Relaxed structures from a DFT study of NH on S's site in free-standing monolayer 1T-HfS2

They can include metastable forms and reference structures, such as a clean host or a free molecule. Learned potentials proposed many of the starting structures, and made any amorphous part.

A slab (HHf36NS71, charge +2), relaxed in HSE06:
109
Lattice="21.8967 0 0 -10.9484 18.9631 0 0 0 19" pbc="T T F"
S 1.257 1.626 7.643
S 0.208 3.443 7.646
S 16.385 1.033 7.941
S 19.912 0.962 7.895
S 14.588 4.204 7.941
S 18.304 4.16 7.924
S 16.434 7.344 7.919
S -3.67 10.519 7.871
S 0.019 10.512 7.912
S 14.582 10.524 7.922
S -5.497 13.685 7.87
S -1.831 13.691 7.869
S 1.842 13.69 7.903
S 5.476 13.678 7.945
S 9.111 13.692 7.934
S 12.754 13.72 7.914
S 7.263 16.835 7.937
S -3.657 16.884 7.913
S 0.005 16.874 7.905
S 3.646 16.855 7.936
S 10.931 16.934 7.919
S 9.116 1.09 7.96
S 12.759 1.064 7.951
S 10.921 4.211 7.999
S -1.723 7.328 7.981
S 9.09 7.353 8.017
S 12.759 7.357 7.96
S 3.677 10.508 7.955
S 7.283 10.511 7.993
S 10.928 10.529 7.957
S -7.285 16.967 7.979
S 5.398 1.042 8.066
S 7.251 4.205 8.052
S 1.777 7.311 8.065
S 5.443 7.335 8.05
S 3.564 4.164 8.157
Hf 16.402 3.149 9.336
Hf 18.25 6.282 9.323
Hf -1.881 9.542 9.297
Hf -3.656 12.637 9.305
Hf 0.001 12.654 9.297
Hf -5.449 15.722 9.296
Hf -1.813 15.796 9.298
Hf 1.815 15.796 9.338
Hf 9.104 15.79 9.329
Hf 12.741 15.825 9.319
Hf 7.388 0.009 9.368
Hf 21.751 0.069 9.387
Hf 20.059 3 9.39
Hf 12.764 3.16 9.408
Hf 10.951 6.322 9.424
Hf 14.599 6.311 9.375
Hf 9.126 9.482 9.42
Hf 12.764 9.476 9.37
Hf 16.401 9.462 9.353
Hf 1.877 9.553 9.365
Hf 7.294 12.634 9.4
Hf 10.941 12.648 9.369
Hf 14.571 12.632 9.35
Hf 3.658 12.661 9.371
Hf 5.453 15.785 9.38
Hf 7.218 18.916 9.388
Hf 0.022 18.96 9.376
Hf 3.624 18.952 9.384
Hf 5.467 3.174 9.489
Hf 9.124 3.173 9.466
Hf 3.658 6.307 9.488
Hf 7.3 6.321 9.487
Hf 5.486 9.475 9.461
Hf -0.006 6.593 9.63
Hf -7.064 18.82 9.63
Hf 1.74 3.111 9.702
N -0.081 2.06 10.341
S -1.755 5.153 10.714
S -3.635 8.41 10.747
S -5.469 11.592 10.75
S -1.838 11.597 10.744
S -3.648 14.731 10.744
S -7.309 14.77 10.744
S -9.188 18.026 10.71
S 10.959 2.083 10.843
S 14.618 2.106 10.81
S 18.254 2.071 10.816
S 16.462 5.249 10.781
S 12.796 5.266 10.832
S 10.964 8.438 10.838
S 14.611 8.424 10.796
S 1.797 11.607 10.789
S 5.461 11.609 10.837
S 9.134 11.61 10.826
S 12.775 11.602 10.793
S -0.021 14.735 10.752
S 3.618 14.738 10.804
S 7.31 14.766 10.804
S 10.952 14.791 10.775
S -1.822 17.873 10.793
S 1.8 17.885 10.807
S 5.421 17.876 10.832
S 9.097 17.932 10.813
S 3.581 2.016 10.922
S 7.3 2.066 10.873
S 1.713 5.253 10.923
S 5.455 5.256 10.939
S 9.133 5.265 10.89
S 3.616 8.45 10.869
S 7.302 8.439 10.887
S -0.033 8.577 10.914
S -5.36 17.804 10.915
H -0.188 1.998 11.357

A slab (HHf36NS71, charge +1, net moment 1 μB), relaxed in HSE06:
109
Lattice="21.8967 0 0 -10.9484 18.9631 0 0 0 19" pbc="T T F"
S 1.253 1.629 7.642
S 0.204 3.448 7.651
S 19.903 0.965 7.909
S -3.663 10.523 7.921
S -5.483 13.684 7.908
S -1.824 13.696 7.939
S 9.111 13.691 7.947
S 12.765 13.717 7.935
S 10.93 16.93 7.928
S 16.374 1.039 7.982
S 9.126 1.085 8.007
S 12.758 1.063 8.013
S 10.93 4.208 8.046
S 14.587 4.206 7.989
S 18.294 4.167 7.963
S -1.731 7.342 8.02
S 16.437 7.349 7.971
S 9.1 7.352 8.044
S 12.766 7.356 7.997
S 0.017 10.525 7.975
S 3.67 10.517 7.991
S 7.284 10.514 8.016
S 10.936 10.525 7.974
S 14.592 10.523 7.964
S 1.835 13.696 7.962
S 5.468 13.682 7.983
S 7.254 16.835 7.96
S -3.643 16.88 7.969
S 0.006 16.873 7.969
S 3.636 16.857 7.993
S -7.273 16.957 7.993
S 5.418 1.04 8.088
S 7.263 4.204 8.074
S 1.777 7.328 8.094
S 5.448 7.34 8.066
S 3.57 4.167 8.167
Hf -5.442 15.717 9.344
Hf 9.107 15.786 9.344
Hf 12.745 15.823 9.332
Hf 7.392 0.007 9.418
Hf 21.748 0.068 9.389
Hf 20.053 3 9.406
Hf 16.397 3.155 9.386
Hf 14.6 6.319 9.427
Hf 18.251 6.288 9.374
Hf 9.132 9.486 9.443
Hf 12.77 9.48 9.409
Hf 16.404 9.467 9.406
Hf -1.882 9.551 9.363
Hf 1.877 9.558 9.417
Hf -3.656 12.637 9.367
Hf 7.296 12.635 9.422
Hf 10.947 12.645 9.386
Hf 14.576 12.634 9.384
Hf -0.002 12.655 9.37
Hf 3.655 12.663 9.422
Hf -1.814 15.794 9.371
Hf 1.812 15.795 9.408
Hf 5.449 15.782 9.419
Hf 7.212 18.913 9.41
Hf 0.022 18.957 9.443
Hf 3.619 18.951 9.44
Hf 5.474 3.176 9.505
Hf 9.13 3.172 9.508
Hf 12.765 3.161 9.465
Hf 3.662 6.313 9.503
Hf 7.306 6.326 9.51
Hf 10.956 6.326 9.466
Hf 5.487 9.481 9.486
Hf -7.06 18.815 9.637
Hf 1.744 3.114 9.702
Hf -0.007 6.601 9.656
N -0.078 2.058 10.342
S -1.746 5.148 10.742
S -9.189 18.03 10.714
S 18.266 2.067 10.85
S 16.464 5.25 10.837
S -3.641 8.407 10.804
S -5.48 11.594 10.801
S -1.842 11.597 10.821
S 1.804 11.604 10.849
S 9.137 11.611 10.845
S 12.77 11.608 10.83
S -3.658 14.733 10.815
S -0.022 14.736 10.827
S -7.32 14.772 10.776
S 7.319 14.764 10.828
S 10.954 14.794 10.794
S 9.105 17.933 10.829
S 3.577 2.015 10.93
S 7.291 2.075 10.909
S 10.955 2.091 10.906
S 14.62 2.108 10.865
S 1.717 5.248 10.936
S 9.129 5.271 10.929
S 12.793 5.272 10.882
S 3.626 8.441 10.9
S 7.304 8.44 10.914
S 10.958 8.443 10.872
S 14.606 8.429 10.853
S 5.472 11.606 10.875
S 3.63 14.737 10.866
S -1.828 17.879 10.857
S 1.805 17.889 10.88
S 5.432 17.876 10.872
S 5.454 5.257 10.955
S -0.027 8.568 10.968
S -5.373 17.811 10.954
H -0.18 1.995 11.358

A slab (HHf36NS71, net moment 2 μB), relaxed in HSE06:
109
Lattice="21.8967 0 0 -10.9484 18.9631 0 0 0 19" pbc="T T F"
S 1.258 1.621 7.648
S 0.207 3.439 7.646
S 19.907 0.955 7.916
S 18.3 4.16 7.942
S 16.434 7.351 7.941
S -3.666 10.525 7.899
S -5.493 13.687 7.904
S -1.825 13.695 7.925
S 16.379 1.029 7.972
S 9.116 1.079 7.994
S 12.756 1.058 7.994
S 10.921 4.209 8.032
S 14.586 4.203 7.963
S -1.734 7.346 7.995
S 9.09 7.358 8.049
S 12.756 7.361 7.984
S 0.018 10.529 7.962
S 3.671 10.517 7.997
S 7.282 10.517 8.041
S 10.926 10.531 7.991
S 14.583 10.529 7.957
S 1.837 13.692 7.962
S 5.473 13.677 8.002
S 9.109 13.691 7.977
S 12.757 13.719 7.953
S 3.641 16.849 7.992
S 7.259 16.827 7.978
S -7.279 16.948 8.005
S -3.648 16.872 7.966
S 0.003 16.866 7.96
S 10.93 16.926 7.954
S 5.412 1.04 8.091
S 7.255 4.205 8.076
S 1.786 7.329 8.087
S 5.445 7.343 8.078
S 3.571 4.168 8.17
Hf 18.255 6.298 9.343
Hf 21.752 0.065 9.405
Hf 20.055 3.003 9.398
Hf 12.759 3.158 9.441
Hf 16.397 3.157 9.364
Hf 14.6 6.321 9.401
Hf 12.772 9.481 9.408
Hf 16.415 9.478 9.38
Hf -1.877 9.565 9.352
Hf 1.865 9.564 9.419
Hf -3.649 12.642 9.358
Hf 10.95 12.643 9.413
Hf 14.591 12.637 9.387
Hf -0.009 12.657 9.373
Hf 3.643 12.659 9.436
Hf -5.427 15.715 9.358
Hf -1.816 15.786 9.373
Hf 1.804 15.79 9.408
Hf 5.441 15.778 9.434
Hf 9.108 15.782 9.376
Hf 12.757 15.821 9.357
Hf 0.012 18.949 9.431
Hf 3.611 18.947 9.429
Hf 7.21 18.912 9.415
Hf -3.558 18.956 9.421
Hf 5.473 3.169 9.515
Hf 9.122 3.162 9.501
Hf 3.657 6.316 9.514
Hf 7.298 6.32 9.522
Hf 10.949 6.322 9.459
Hf 5.474 9.479 9.507
Hf 9.125 9.481 9.465
Hf 7.29 12.631 9.453
Hf -0.011 6.611 9.631
Hf -7.052 18.807 9.641
Hf 1.753 3.12 9.699
N -0.075 2.066 10.339
S -1.75 5.155 10.725
S -9.183 18.032 10.735
S 14.621 2.112 10.845
S 18.263 2.077 10.842
S 16.464 5.253 10.809
S -3.641 8.404 10.785
S 14.615 8.424 10.834
S -5.472 11.587 10.801
S -1.837 11.598 10.823
S 12.78 11.601 10.84
S -3.644 14.731 10.825
S -0.016 14.739 10.833
S -7.313 14.766 10.794
S 10.957 14.792 10.822
S 9.104 17.943 10.849
S 3.575 2.016 10.939
S 7.299 2.075 10.913
S 10.962 2.092 10.891
S 1.707 5.251 10.936
S 9.136 5.265 10.929
S 12.799 5.269 10.863
S 3.62 8.443 10.914
S 7.303 8.436 10.933
S 10.966 8.435 10.875
S 1.802 11.607 10.862
S 5.466 11.606 10.9
S 9.139 11.607 10.874
S 3.626 14.741 10.878
S 7.314 14.768 10.855
S -1.818 17.881 10.861
S 1.806 17.895 10.874
S 5.427 17.885 10.876
S 5.453 5.255 10.97
S -0.03 8.567 10.964
S -5.365 17.813 10.97
H -0.18 2.012 11.354

A slab (HHf36NS71, charge +2), relaxed in rev-vdW-DF2:
109
Lattice="21.7761 0 0 -10.888 18.8586 0 0 0 19" pbc="T T F"
S 1.285 1.6 7.634
S 0.214 3.455 7.633
S 16.344 7.299 7.846
S 0.024 10.447 7.813
S -3.654 10.455 7.778
S 14.498 10.466 7.846
S -5.476 13.61 7.778
S -1.823 13.615 7.765
S 1.838 13.614 7.804
S 12.678 13.647 7.846
S -3.644 16.799 7.813
S 0.007 16.786 7.804
S 3.633 16.765 7.848
S 16.303 1.03 7.866
S 19.816 0.964 7.85
S 9.063 1.097 7.872
S 12.692 1.063 7.864
S 18.218 4.134 7.864
S 10.862 4.194 7.925
S 14.513 4.183 7.866
S -1.711 7.267 7.902
S 12.689 7.318 7.891
S 3.667 10.444 7.872
S 7.248 10.453 7.925
S 10.867 10.473 7.892
S 5.452 13.603 7.864
S 9.065 13.62 7.866
S 7.229 16.747 7.866
S -7.264 16.886 7.902
S 10.874 16.854 7.865
S 5.354 1.056 7.993
S 7.211 4.19 7.99
S 1.777 7.251 7.993
S 5.419 7.293 7.99
S 9.04 7.315 7.955
S 3.545 4.142 8.113
Hf -1.869 9.483 9.212
Hf -3.635 12.569 9.22
Hf 0.001 12.583 9.208
Hf -5.425 15.642 9.212
Hf -1.805 15.711 9.208
Hf 7.344 0.013 9.287
Hf 12.694 3.143 9.343
Hf 16.311 3.132 9.277
Hf 18.149 6.249 9.274
Hf 14.521 6.277 9.321
Hf 12.695 9.425 9.316
Hf 16.311 9.411 9.289
Hf 1.869 9.497 9.288
Hf 3.64 12.595 9.297
Hf 7.254 12.565 9.344
Hf 10.882 12.581 9.322
Hf 14.49 12.563 9.289
Hf 1.804 15.709 9.255
Hf 5.425 15.704 9.317
Hf 9.053 15.703 9.278
Hf 12.672 15.736 9.274
Hf 3.61 18.848 9.317
Hf 7.192 18.82 9.34
Hf 0.025 18.857 9.296
Hf 21.647 0.065 9.371
Hf 19.953 2.998 9.37
Hf 9.075 3.157 9.41
Hf 7.265 6.29 9.449
Hf 10.894 6.289 9.373
Hf 5.457 9.424 9.411
Hf 9.079 9.433 9.373
Hf 5.444 3.161 9.45
Hf 3.645 6.277 9.451
Hf -0.002 6.538 9.57
Hf -7.042 18.731 9.57
Hf 1.745 3.103 9.704
N -0.074 2.053 10.339
S -1.758 5.138 10.703
S 16.369 5.22 10.745
S -3.61 8.373 10.698
S -5.429 11.533 10.694
S -1.825 11.533 10.673
S 1.779 11.544 10.725
S -7.256 14.688 10.698
S -3.627 14.654 10.673
S -0.025 14.653 10.68
S 3.589 14.656 10.746
S 10.89 14.709 10.745
S -1.816 17.771 10.725
S 1.784 17.782 10.746
S -9.132 17.91 10.704
S 7.273 2.045 10.832
S 10.904 2.063 10.793
S 14.537 2.091 10.763
S 18.144 2.059 10.789
S 12.73 5.233 10.792
S 3.593 8.419 10.832
S 10.909 8.393 10.806
S 14.536 8.38 10.755
S 12.711 11.541 10.756
S 5.425 11.555 10.793
S 9.082 11.551 10.792
S 7.265 14.687 10.764
S 5.382 17.775 10.787
S 9.04 17.827 10.789
S 3.585 2.008 10.917
S 1.717 5.243 10.917
S 5.435 5.233 10.918
S 9.092 5.233 10.858
S 7.263 8.4 10.858
S -0.034 8.529 10.851
S -5.333 17.708 10.851
H -0.186 1.989 11.367

A slab (HHf64NS127, charge +2), relaxed in r2SCAN+rVV10:
193
Lattice="29.0665 0 0 -14.5333 25.1724 0 0 0 19" pbc="T T F"
S 1.281 1.611 7.646
S 0.223 3.443 7.643
S -3.641 10.47 7.838
S -5.463 13.623 7.832
S -1.814 13.626 7.833
S -7.284 16.778 7.834
S -3.638 16.78 7.824
S 0.012 16.782 7.844
S -9.104 19.932 7.843
S -5.457 19.937 7.837
S -1.811 19.94 7.846
S 19.974 1.045 7.935
S 23.581 1.023 7.93
S 27.099 0.959 7.888
S 12.71 1.074 7.94
S 16.345 1.06 7.933
S 25.501 4.138 7.902
S 18.165 4.19 7.94
S 21.806 4.178 7.908
S 19.986 7.322 7.913
S 23.642 7.306 7.884
S 0.031 10.466 7.891
S 18.153 10.476 7.912
S 21.797 10.465 7.875
S 1.845 13.624 7.878
S 5.469 13.617 7.936
S 16.332 13.631 7.913
S 19.966 13.626 7.87
S 3.651 16.777 7.892
S 7.274 16.772 7.931
S 10.895 16.783 7.94
S 14.518 16.794 7.914
S 18.145 16.792 7.878
S 1.826 19.934 7.878
S 5.455 19.927 7.915
S 9.075 19.922 7.935
S 12.705 19.942 7.911
S 16.332 19.969 7.888
S -7.272 23.114 7.898
S -3.63 23.105 7.883
S 0.004 23.092 7.895
S 3.635 23.08 7.916
S 7.256 23.068 7.939
S 10.861 23.056 7.931
S 14.518 23.161 7.907
S 9.078 1.095 7.956
S 10.871 4.204 8.011
S 14.521 4.202 7.967
S -1.708 7.289 7.952
S 9.053 7.324 8.041
S 12.697 7.337 7.995
S 16.339 7.334 7.952
S 3.672 10.461 7.95
S 7.261 10.459 8.008
S 10.886 10.474 7.995
S 14.517 10.479 7.959
S 9.084 13.621 7.965
S 12.705 13.63 7.952
S -10.892 23.196 7.959
S 5.379 1.054 8.056
S 7.224 4.194 8.061
S 1.787 7.278 8.05
S 5.429 7.305 8.058
S 3.562 4.153 8.156
Hf 23.595 3.133 9.32
Hf 21.802 6.283 9.339
Hf 25.441 6.256 9.303
Hf 19.978 9.435 9.331
Hf 23.602 9.425 9.315
Hf -1.87 9.509 9.274
Hf -3.652 12.612 9.269
Hf -0.001 12.609 9.278
Hf 18.162 12.584 9.335
Hf 21.789 12.58 9.295
Hf -5.456 15.729 9.259
Hf -1.816 15.741 9.257
Hf 1.814 15.742 9.3
Hf 16.343 15.73 9.332
Hf 19.972 15.726 9.296
Hf -7.254 18.851 9.273
Hf -3.626 18.876 9.26
Hf 0.001 18.88 9.289
Hf 3.626 18.876 9.329
Hf 14.525 18.885 9.342
Hf 18.147 18.874 9.319
Hf -9.05 21.945 9.281
Hf -5.431 22.014 9.284
Hf -1.81 22.019 9.304
Hf 1.811 22.021 9.33
Hf 12.694 22.014 9.323
Hf 16.322 22.05 9.309
Hf 7.36 0.01 9.365
Hf 10.937 -0.003 9.367
Hf 14.542 0 9.358
Hf 28.929 0.067 9.386
Hf 27.24 2.993 9.381
Hf 16.347 3.148 9.387
Hf 19.97 3.138 9.374
Hf 12.723 3.153 9.414
Hf 14.539 6.296 9.412
Hf 18.168 6.291 9.372
Hf 12.722 9.443 9.425
Hf 16.35 9.439 9.381
Hf 1.872 9.516 9.358
Hf 3.65 12.62 9.361
Hf 7.275 12.588 9.41
Hf 10.905 12.59 9.411
Hf 14.533 12.587 9.381
Hf 5.454 15.741 9.355
Hf 9.083 15.729 9.385
Hf 12.715 15.735 9.373
Hf 7.256 18.872 9.365
Hf 10.886 18.871 9.374
Hf 5.43 22.014 9.362
Hf 9.05 22.001 9.385
Hf 10.817 25.124 9.379
Hf 3.622 25.166 9.366
Hf 7.229 25.156 9.384
Hf 5.452 3.164 9.497
Hf 9.095 3.16 9.476
Hf 3.649 6.287 9.493
Hf 7.276 6.298 9.508
Hf 10.911 6.3 9.455
Hf 5.467 9.444 9.473
Hf 9.094 9.446 9.454
Hf -0.002 6.554 9.601
Hf -10.676 25.041 9.609
Hf 1.745 3.105 9.705
N -0.072 2.057 10.34
S -1.747 5.135 10.709
S -3.615 8.374 10.725
S -5.438 11.537 10.719
S -1.828 11.549 10.719
S -7.258 14.688 10.715
S -3.637 14.685 10.701
S -0.02 14.687 10.719
S -9.078 17.84 10.722
S -5.451 17.826 10.703
S -1.831 17.821 10.707
S 1.794 17.824 10.745
S -10.906 21 10.731
S -7.263 20.96 10.725
S -3.64 20.958 10.723
S -0.017 20.96 10.747
S -12.777 24.238 10.716
S 10.912 2.067 10.849
S 14.54 2.081 10.823
S 18.173 2.091 10.813
S 21.821 2.105 10.798
S 25.446 2.067 10.809
S 16.368 5.241 10.827
S 20.01 5.245 10.795
S 23.659 5.229 10.761
S 14.552 8.395 10.843
S 18.19 8.394 10.798
S 21.821 8.384 10.763
S 16.368 11.548 10.801
S 20 11.54 10.756
S 1.79 11.564 10.779
S 5.428 11.564 10.845
S 12.729 11.551 10.842
S 3.608 14.695 10.779
S 7.255 14.698 10.82
S 10.906 14.701 10.826
S 14.547 14.702 10.798
S 18.178 14.696 10.757
S 5.429 17.827 10.79
S 9.08 17.839 10.812
S 12.73 17.852 10.796
S 16.354 17.851 10.766
S 3.61 20.963 10.78
S 7.242 20.96 10.813
S 10.916 20.991 10.799
S 14.54 21.02 10.765
S -5.44 24.087 10.786
S -1.819 24.096 10.783
S 1.803 24.107 10.791
S 5.424 24.11 10.813
S 9.036 24.096 10.833
S 12.695 24.149 10.812
S 3.57 2.011 10.931
S 7.27 2.054 10.882
S 1.708 5.235 10.927
S 9.089 5.235 10.916
S 12.731 5.236 10.865
S 3.596 8.417 10.878
S 7.261 8.401 10.914
S 10.909 8.397 10.883
S -0.031 8.528 10.894
S 9.082 11.554 10.863
S -8.981 24.028 10.901
S 5.429 5.234 10.957
H -0.185 1.994 11.357

A slab (HHf36NS71), relaxed in rev-vdW-DF2:
109
Lattice="21.7761 0 0 -10.888 18.8586 0 0 0 19" pbc="T T F"
S 1.848 1.026 7.799
S 19.926 1.027 7.8
S -0.001 4.231 7.797
S 5.462 1.049 7.908
S 16.314 1.049 7.909
S 3.628 4.19 7.881
S 7.263 4.195 7.941
S 14.512 4.195 7.941
S 18.148 4.189 7.883
S -1.826 7.348 7.908
S 1.826 7.348 7.908
S 5.45 7.336 7.941
S 16.325 7.335 7.941
S 0 10.481 7.947
S 9.074 13.613 7.941
S 12.701 13.613 7.941
S -7.252 16.746 7.909
S 7.251 16.746 7.909
S -3.626 16.761 7.948
S 3.626 16.761 7.948
S 10.888 16.766 7.884
S 9.077 1.05 7.952
S 12.698 1.05 7.952
S 10.888 4.192 7.962
S 9.075 7.335 7.963
S 12.7 7.335 7.963
S -3.634 10.479 7.952
S 3.634 10.479 7.952
S 7.26 10.476 7.962
S 10.888 10.474 7.963
S 14.515 10.476 7.962
S -5.445 13.615 7.952
S -1.817 13.619 7.957
S 1.816 13.619 7.957
S 5.444 13.615 7.952
S 0 16.764 7.957
Hf 3.623 0.003 9.312
Hf 18.153 0.004 9.314
Hf 0 0.091 9.29
Hf -1.738 3.099 9.288
Hf 1.737 3.099 9.286
Hf 5.417 3.145 9.349
Hf 16.357 3.146 9.35
Hf 0 6.279 9.311
Hf 3.619 6.262 9.349
Hf 18.157 6.262 9.349
Hf 9.089 15.737 9.35
Hf 12.686 15.737 9.35
Hf 7.255 0.003 9.393
Hf 10.888 0.002 9.405
Hf 14.521 0.003 9.393
Hf 9.066 3.142 9.405
Hf 12.708 3.142 9.406
Hf 7.252 6.282 9.399
Hf 10.888 6.284 9.413
Hf 14.523 6.282 9.399
Hf -5.441 9.424 9.405
Hf -1.816 9.425 9.393
Hf 1.816 9.425 9.393
Hf 5.44 9.424 9.406
Hf 9.072 9.43 9.413
Hf 12.703 9.43 9.413
Hf -7.262 12.578 9.406
Hf -3.632 12.571 9.406
Hf 0 12.57 9.402
Hf 3.631 12.571 9.405
Hf 7.262 12.578 9.406
Hf 10.887 12.58 9.399
Hf -5.449 15.717 9.393
Hf -1.817 15.716 9.403
Hf 1.816 15.716 9.403
Hf 5.448 15.717 9.393
N 0.001 2.097 10.17
S 3.556 2.098 10.767
S 7.227 2.102 10.829
S 14.548 2.102 10.83
S 18.219 2.098 10.768
S -1.781 5.175 10.767
S 1.78 5.174 10.767
S 5.416 5.222 10.822
S 16.359 5.222 10.822
S 0 8.343 10.813
S -3.62 8.351 10.829
S 3.619 8.351 10.829
S -1.815 11.515 10.849
S 1.814 11.515 10.849
S -7.281 14.691 10.83
S -3.638 14.672 10.849
S 3.637 14.672 10.849
S 7.28 14.691 10.83
S 10.888 14.699 10.822
S -5.477 17.829 10.813
S -1.823 17.815 10.849
S 1.823 17.815 10.849
S 5.476 17.829 10.814
S -9.112 17.871 10.769
S 9.111 17.871 10.769
S 10.888 2.097 10.853
S 9.064 5.236 10.855
S 12.711 5.236 10.855
S 7.252 8.374 10.856
S 10.888 8.381 10.863
S 14.523 8.374 10.855
S -5.446 11.523 10.853
S 5.445 11.523 10.854
S 9.076 11.533 10.856
S 12.7 11.533 10.856
S 0 14.667 10.851
H 0.005 2.106 11.203

A slab (HHf64NS127), relaxed in r2SCAN+rVV10:
193
Lattice="29.0665 0 0 -14.5333 25.1724 0 0 0 19" pbc="T T F"
S 1.852 1.027 7.814
S 27.213 1.027 7.814
S 0 4.237 7.815
S 5.469 1.051 7.936
S 23.596 1.05 7.937
S 3.633 4.195 7.907
S 25.433 4.195 7.907
S -1.828 7.358 7.937
S 1.828 7.358 7.937
S -10.892 23.056 7.936
S 10.891 23.056 7.936
S 14.533 23.074 7.906
S 9.091 1.051 7.997
S 12.719 1.051 8.021
S 16.347 1.051 8.021
S 19.974 1.051 7.997
S 7.273 4.2 7.979
S 10.902 4.198 8.016
S 14.533 4.198 8.028
S 18.164 4.198 8.019
S 21.793 4.2 7.979
S 5.457 7.345 7.978
S 9.088 7.344 8.014
S 12.718 7.344 8.032
S 16.348 7.344 8.032
S 19.978 7.344 8.014
S 23.609 7.345 7.978
S -3.64 10.494 7.996
S 0 10.497 7.987
S 3.639 10.494 7.997
S 7.27 10.489 8.016
S 10.902 10.489 8.032
S 14.533 10.489 8.038
S 18.164 10.489 8.032
S 21.797 10.489 8.016
S -5.454 13.636 8.021
S -1.819 13.639 8.014
S 1.819 13.639 8.014
S 5.454 13.636 8.021
S 9.086 13.634 8.028
S 12.718 13.633 8.032
S 16.349 13.633 8.032
S 19.981 13.634 8.028
S -7.268 16.778 8.021
S -3.634 16.781 8.024
S 0 16.782 8.025
S 3.634 16.781 8.024
S 7.268 16.778 8.021
S 10.901 16.778 8.019
S 14.533 16.776 8.013
S 18.165 16.778 8.019
S -9.081 19.919 7.996
S -5.448 19.924 8.015
S -1.816 19.928 8.025
S 1.816 19.928 8.025
S 5.448 19.924 8.015
S 9.081 19.919 7.997
S 12.717 19.92 7.977
S 16.349 19.92 7.977
S -7.259 23.071 7.986
S -3.629 23.075 8.014
S 0 23.076 8.024
S 3.629 23.075 8.015
S 7.259 23.07 7.987
Hf 3.625 0.004 9.325
Hf 25.44 0.005 9.325
Hf 0 0.094 9.288
Hf -1.737 3.1 9.29
Hf 1.734 3.1 9.29
Hf 0.001 6.285 9.325
Hf 7.26 0.003 9.415
Hf 10.896 0.001 9.449
Hf 18.17 0.002 9.45
Hf 21.806 0.003 9.415
Hf 5.419 3.148 9.367
Hf 9.071 3.145 9.439
Hf 19.995 3.145 9.439
Hf 23.645 3.149 9.367
Hf -3.62 6.267 9.367
Hf 3.621 6.267 9.367
Hf 7.257 6.287 9.427
Hf 21.81 6.287 9.428
Hf -5.443 9.43 9.438
Hf -1.817 9.432 9.415
Hf 1.816 9.432 9.415
Hf 5.443 9.43 9.438
Hf -3.633 12.582 9.449
Hf 0 12.581 9.441
Hf 3.633 12.582 9.449
Hf -10.905 18.891 9.437
Hf -7.271 18.881 9.449
Hf 7.27 18.881 9.45
Hf 10.905 18.891 9.438
Hf 14.533 18.891 9.426
Hf -9.09 22.03 9.414
Hf -5.454 22.028 9.441
Hf 5.454 22.028 9.441
Hf 9.089 22.029 9.415
Hf 12.732 22.051 9.366
Hf 16.333 22.051 9.366
Hf 14.533 0.001 9.461
Hf 12.713 3.147 9.46
Hf 16.353 3.147 9.46
Hf 10.895 6.291 9.457
Hf 14.533 6.292 9.469
Hf 18.172 6.291 9.461
Hf 9.079 9.436 9.457
Hf 12.715 9.439 9.473
Hf 16.351 9.439 9.473
Hf 19.988 9.436 9.457
Hf -7.265 12.583 9.46
Hf 7.265 12.583 9.46
Hf 10.899 12.587 9.469
Hf 14.533 12.588 9.473
Hf 18.167 12.587 9.469
Hf -9.085 15.735 9.46
Hf -5.451 15.732 9.461
Hf -1.817 15.731 9.459
Hf 1.817 15.731 9.459
Hf 5.451 15.732 9.461
Hf 9.085 15.735 9.46
Hf 12.717 15.738 9.461
Hf 16.35 15.738 9.461
Hf -3.635 18.88 9.459
Hf 0 18.879 9.463
Hf 3.635 18.88 9.459
Hf -1.818 22.027 9.459
Hf 1.818 22.027 9.459
N -0.001 2.097 10.161
S 3.552 2.099 10.766
S 7.225 2.103 10.842
S 21.841 2.103 10.842
S 25.513 2.099 10.766
S -1.778 5.173 10.766
S 1.778 5.173 10.766
S 5.415 5.224 10.83
S 23.651 5.224 10.831
S 0 8.346 10.821
S -3.618 8.352 10.842
S 3.617 8.352 10.841
S -10.925 21.01 10.84
S 10.925 21.01 10.841
S 14.533 21.017 10.829
S -9.122 24.145 10.82
S 9.121 24.145 10.82
S -12.759 24.192 10.765
S 12.758 24.192 10.766
S 10.884 2.098 10.886
S 14.533 2.099 10.897
S 18.182 2.099 10.886
S 9.063 5.239 10.879
S 12.71 5.242 10.9
S 16.356 5.242 10.9
S 20.004 5.239 10.879
S 7.252 8.376 10.878
S 10.892 8.386 10.9
S 14.533 8.389 10.909
S 18.175 8.386 10.9
S 21.815 8.376 10.879
S -5.443 11.523 10.886
S -1.814 11.517 10.872
S 1.813 11.517 10.872
S 5.443 11.523 10.886
S 9.078 11.533 10.9
S 12.715 11.538 10.909
S 16.352 11.538 10.909
S 19.988 11.533 10.9
S -7.268 14.683 10.897
S -3.633 14.677 10.893
S 0 14.673 10.89
S 3.633 14.677 10.893
S 7.268 14.683 10.897
S 10.901 14.69 10.9
S 14.533 14.693 10.902
S 18.165 14.69 10.9
S -9.093 17.843 10.885
S -5.456 17.834 10.893
S -1.819 17.829 10.897
S 1.819 17.829 10.897
S 5.456 17.834 10.893
S 9.093 17.843 10.885
S 12.722 17.851 10.878
S 16.344 17.851 10.878
S -7.283 20.99 10.871
S -3.642 20.982 10.89
S 0 20.979 10.897
S 3.642 20.982 10.89
S 7.283 20.99 10.872
S -5.47 24.131 10.872
S -1.823 24.127 10.893
S 1.823 24.127 10.893
S 5.469 24.131 10.872
H -0.001 2.095 11.186
